Relaxed structures from a DFT study of interstitial O in GaAs (F-43m)

They can include metastable forms, forms that only their symmetry keeps from distorting, and reference structures, such as a clean host or a free molecule. Many lattices were held, and may come from another functional. Learned potentials proposed many of the starting structures, and made any amorphous part.

A supercell with the defect (108 As, 108 Ga and 1 O atoms, charge -2), relaxed in r2SCAN:
217
Lattice="0 0 -17.0037 17.0042 0 0 0 -17.0043 0" pbc="T T T"
Ga 14.119 -14.158 -16.99
Ga 5.631 -11.374 -16.961
Ga 16.992 -11.286 -16.99
Ga 8.499 -8.505 -17
Ga 11.339 -5.665 -17
Ga 2.846 -2.884 -16.992
Ga 14.208 -2.797 -16.961
Ga 5.718 -0.012 -16.991
As 4.167 -12.835 -15.671
As 15.67 -1.332 -15.673
As 7.094 -15.579 -15.567
As 12.743 -15.595 -15.565
As 9.919 -12.752 -15.585
As 15.591 -12.757 -15.59
As 1.425 -9.909 -15.565
As 7.08 -9.924 -15.59
As 12.753 -9.919 -15.586
As 4.252 -7.085 -15.586
As 9.919 -7.085 -15.585
As 15.586 -7.085 -15.585
As 1.409 -4.26 -15.567
As 7.085 -4.251 -15.586
As 12.758 -4.246 -15.59
As 4.246 -1.413 -15.592
As 9.918 -1.418 -15.586
As 1.417 -15.586 -15.448
Ga 8.507 -17 -14.165
Ga 11.331 -14.174 -14.164
Ga 5.63 -14.126 -14.208
Ga 2.877 -11.374 -14.207
Ga 8.496 -11.336 -14.17
Ga 14.177 -11.343 -14.176
Ga 0.004 -8.497 -14.164
Ga 5.668 -8.508 -14.17
Ga 11.337 -8.503 -14.169
Ga 2.83 -5.673 -14.164
Ga 8.501 -5.667 -14.169
Ga 14.17 -5.662 -14.17
Ga 5.661 -2.827 -14.177
Ga 11.342 -2.834 -14.17
Ga 16.96 -2.795 -14.209
Ga 14.208 -0.043 -14.207
Ga 16.992 -14.158 -14.119
Ga 2.846 -0.012 -14.121
As 7.08 -12.756 -12.758
As 12.753 -12.753 -12.752
As 4.248 -9.923 -12.758
As 9.919 -9.919 -12.753
As 15.586 -9.919 -12.752
As 7.085 -7.085 -12.753
As 12.753 -7.085 -12.753
As 4.251 -4.251 -12.753
As 9.919 -4.251 -12.753
As 15.59 -4.246 -12.758
As 7.085 -1.417 -12.753
As 12.758 -1.414 -12.758
As 4.271 -15.58 -12.745
As 9.919 -15.587 -12.744
As 15.566 -15.595 -12.743
As 1.425 -12.732 -12.743
As 1.417 -7.085 -12.744
As 1.409 -1.437 -12.745
Ga 5.673 -17 -11.331
Ga 2.834 -14.171 -11.339
Ga 8.499 -14.166 -11.339
Ga 14.165 -14.175 -11.33
Ga 0.004 -11.331 -11.33
Ga 5.668 -11.336 -11.342
Ga 11.337 -11.336 -11.336
Ga 2.838 -8.505 -11.339
Ga 8.502 -8.503 -11.336
Ga 14.17 -8.503 -11.336
Ga 5.669 -5.667 -11.337
Ga 11.337 -5.668 -11.336
Ga 17 -5.665 -11.339
Ga 2.829 -2.84 -11.331
Ga 8.501 -2.834 -11.337
Ga 14.17 -2.834 -11.342
Ga 0.001 0 -11.339
Ga 11.339 -0.004 -11.34
As 1.417 -15.587 -9.919
As 7.094 -15.587 -9.919
As 12.744 -15.587 -9.919
As 4.253 -12.752 -9.919
As 9.92 -12.752 -9.918
As 15.586 -12.752 -9.919
As 1.417 -9.91 -9.919
As 7.085 -9.919 -9.919
As 12.754 -9.92 -9.918
As 4.252 -7.085 -9.919
As 9.919 -7.085 -9.919
As 15.586 -7.086 -9.918
As 1.417 -4.26 -9.919
As 7.085 -4.251 -9.918
As 12.753 -4.251 -9.919
As 4.252 -1.418 -9.92
As 9.919 -1.418 -9.919
As 15.586 -1.419 -9.919
Ga 14.164 -17.001 -8.507
Ga 0.001 -14.171 -8.499
Ga 5.674 -14.174 -8.507
Ga 11.341 -14.167 -8.497
Ga 2.83 -11.33 -8.507
Ga 8.502 -11.336 -8.501
Ga 14.171 -11.337 -8.495
Ga 5.669 -8.503 -8.501
Ga 11.337 -8.503 -8.501
Ga 17.001 -8.507 -8.497
Ga 2.838 -5.664 -8.498
Ga 8.502 -5.668 -8.501
Ga 14.17 -5.668 -8.501
Ga 0.004 -2.84 -8.507
Ga 5.668 -2.834 -8.496
Ga 11.337 -2.835 -8.501
Ga 2.834 0 -8.499
Ga 8.498 -0.004 -8.498
As 4.273 -15.595 -7.095
As 9.919 -15.587 -7.094
As 15.566 -15.581 -7.095
As 7.086 -12.753 -7.085
As 12.76 -12.757 -7.078
As 1.41 -12.733 -7.095
As 4.252 -9.919 -7.085
As 9.92 -9.92 -7.084
As 15.591 -9.926 -7.078
As 1.417 -7.085 -7.094
As 7.085 -7.084 -7.085
As 12.754 -7.086 -7.084
As 9.918 -4.251 -7.085
As 15.586 -4.252 -7.085
As 4.248 -4.246 -7.08
As 1.424 -1.439 -7.096
As 7.08 -1.414 -7.08
As 12.753 -1.418 -7.085
Ga 11.331 -17.001 -5.674
Ga 2.848 -14.158 -5.719
Ga 8.508 -14.174 -5.673
Ga 5.662 -11.343 -5.661
Ga 11.343 -11.337 -5.667
Ga 2.83 -8.497 -5.674
Ga 8.502 -8.503 -5.668
Ga 14.171 -8.51 -5.667
Ga 0.004 -5.674 -5.673
Ga 5.668 -5.662 -5.668
Ga 11.337 -5.668 -5.668
Ga 8.496 -2.834 -5.668
Ga 14.177 -2.828 -5.661
Ga 16.992 -0.014 -5.719
Ga 14.21 -14.131 -5.628
Ga 16.964 -11.376 -5.628
Ga 2.876 -2.797 -5.63
Ga 5.631 -0.042 -5.63
As 1.417 -15.587 -4.393
As 7.095 -15.595 -4.272
As 12.744 -15.581 -4.271
As 9.92 -12.752 -4.252
As 1.41 -9.91 -4.271
As 7.086 -9.919 -4.252
As 4.253 -7.085 -4.253
As 9.92 -7.086 -4.252
As 15.586 -7.086 -4.252
As 1.424 -4.261 -4.272
As 12.753 -4.252 -4.252
As 9.919 -1.419 -4.253
As 4.247 -12.758 -4.247
As 15.674 -12.84 -4.164
As 12.76 -9.926 -4.247
As 7.08 -4.246 -4.248
As 15.592 -1.413 -4.247
As 4.166 -1.332 -4.169
Ga 14.21 -11.376 -2.874
Ga 5.629 -2.795 -2.878
Ga 5.72 -14.158 -2.846
Ga 11.34 -14.171 -2.833
Ga 2.848 -11.286 -2.846
Ga 8.508 -11.331 -2.83
Ga 0.001 -8.506 -2.833
Ga 5.674 -8.497 -2.83
Ga 11.341 -8.507 -2.838
Ga 2.834 -5.666 -2.833
Ga 8.499 -5.665 -2.838
Ga 14.165 -5.674 -2.83
Ga 16.992 -2.886 -2.846
Ga 11.331 -2.84 -2.83
Ga 8.499 0 -2.833
Ga 14.119 -0.014 -2.846
Ga 2.607 -16.777 -2.608
Ga 0.228 -14.398 -2.607
O 1.416 -15.587 -1.419
As 4.39 -15.586 -1.418
As 9.919 -15.587 -1.417
As 15.445 -15.587 -1.418
As 7.095 -12.732 -1.409
As 12.743 -12.733 -1.424
As 1.417 -12.612 -1.417
As 4.273 -9.909 -1.409
As 9.919 -9.91 -1.417
As 15.567 -9.91 -1.424
As 1.417 -7.085 -1.417
As 7.094 -7.085 -1.417
As 12.744 -7.085 -1.417
As 4.271 -4.26 -1.425
As 9.919 -4.26 -1.417
As 15.566 -4.261 -1.41
As 1.416 -1.557 -1.418
As 7.093 -1.437 -1.425
As 12.743 -1.439 -1.409
Ga 0.228 -16.776 -0.229
Ga 2.607 -14.396 -0.227
Ga 8.5 -14.171 0
Ga 11.331 -11.33 -0.004
Ga 2.834 -8.505 0
Ga 14.164 -8.497 -0.004
Ga 0.001 -5.666 0
Ga 5.674 -5.673 -0.004
Ga 8.507 -2.84 -0.005
Ga 11.339 0 0
